Relaxed crystal structures

Sr2LaAlO5 (I4/mcm), relaxed in r2SCAN:
{"group": "I4/mcm", "cell": {"a": 6.705, "c": 11.161}, "sites": [["La", "4a", 0, 0, 0.25], ["Sr", "8h", 0.1719, 0.6719, 0], ["Al", "4b", 0, 0.5, 0.25], ["O", "4c", 0, 0, 0], ["O", "16l", 0.1469, 0.6469, 0.6556]]}

Sr2MnAlO5 (Ima2), relaxed in r2SCAN:
{"group": "Ima2", "cell": {"a": 15.949, "b": 5.519, "c": 5.333}, "sites": [["Sr", "8c", 0.1143, 0.0152, 0.5], ["Mn", "4a", 0, 0, 0.0029], ["Al", "4b", 0.25, 0.9264, 0.9665], ["O", "8c", 0.9941, 0.2517, 0.2519], ["O", "8c", 0.1502, 0.0511, 0.0186], ["O", "4b", 0.25, 0.8466, 0.6433]]}

Sr2NiMnO5 (P4/mmm), relaxed in r2SCAN:
{"group": "P4/mmm", "cell": {"a": 5.37, "c": 3.701}, "sites": [["Sr", "2e", 0, 0.5, 0.5], ["Mn", "1a", 0, 0, 0], ["Ni", "1c", 0.5, 0.5, 0], ["O", "1b", 0, 0, 0.5], ["O", "4j", 0.2543, 0.2543, 0]]}

Sr2PtIrO5 (P4/mmm), relaxed in r2SCAN:
{"group": "P4/mmm", "cell": {"a": 5.712, "c": 3.763}, "sites": [["Sr", "2e", 0, 0.5, 0.5], ["Ir", "1a", 0, 0, 0], ["Pt", "1c", 0.5, 0.5, 0], ["O", "1b", 0, 0, 0.5], ["O", "4j", 0.2507, 0.2507, 0]]}

Sr2PtIrO5 (P4/m), no spin, relaxed in r2SCAN:
{"group": "P4/m", "cell": {"a": 5.618, "c": 3.891}, "sites": [["Sr", "2f", 0, 0.5, 0.5], ["Ir", "1a", 0, 0, 0], ["Pt", "1c", 0.5, 0.5, 0], ["O", "1b", 0, 0, 0.5], ["O", "4j", 0.306, 0.1956, 0]]}

Sr2MnPdO5 (P4/mmm), relaxed in r2SCAN:
{"group": "P4/mmm", "cell": {"a": 5.547, "c": 3.675}, "sites": [["Sr", "2e", 0, 0.5, 0.5], ["Mn", "1a", 0, 0, 0], ["Pd", "1c", 0.5, 0.5, 0], ["O", "1b", 0, 0, 0.5], ["O", "4j", 0.2449, 0.2449, 0]]}

Sr2NiIrO5 (P4/mmm), relaxed in r2SCAN:
{"group": "P4/mmm", "cell": {"a": 5.553, "c": 3.833}, "sites": [["Sr", "2e", 0, 0.5, 0.5], ["Ir", "1a", 0, 0, 0], ["Ni", "1c", 0.5, 0.5, 0], ["O", "1b", 0, 0, 0.5], ["O", "4j", 0.2539, 0.2539, 0]]}

Sr2NiIrO5 (P4/mmm), no spin, relaxed in r2SCAN:
{"group": "P4/mmm", "cell": {"a": 5.527, "c": 3.767}, "sites": [["Sr", "2e", 0, 0.5, 0.5], ["Ir", "1a", 0, 0, 0], ["Ni", "1c", 0.5, 0.5, 0], ["O", "1b", 0, 0, 0.5], ["O", "4j", 0.2602, 0.2602, 0]]}

Sr2NiSiO5 (P4/mmm), relaxed in r2SCAN:
{"group": "P4/mmm", "cell": {"a": 5.268, "c": 3.612}, "sites": [["Sr", "2e", 0, 0.5, 0.5], ["Si", "1a", 0, 0, 0], ["Ni", "1c", 0.5, 0.5, 0], ["O", "1b", 0, 0, 0.5], ["O", "4j", 0.2457, 0.2457, 0]]}

Sr2CoGaO5 (Ima2), relaxed in r2SCAN:
{"group": "Ima2", "cell": {"a": 16.247, "b": 5.47, "c": 5.32}, "sites": [["Sr", "8c", 0.111, 0.0139, 0.5], ["Co", "4a", 0, 0, 0.0029], ["Ga", "4b", 0.25, 0.9292, 0.9575], ["O", "8c", 0.996, 0.2513, 0.2516], ["O", "8c", 0.1448, 0.0399, 0.0185], ["O", "4b", 0.25, 0.8815, 0.6069]]}
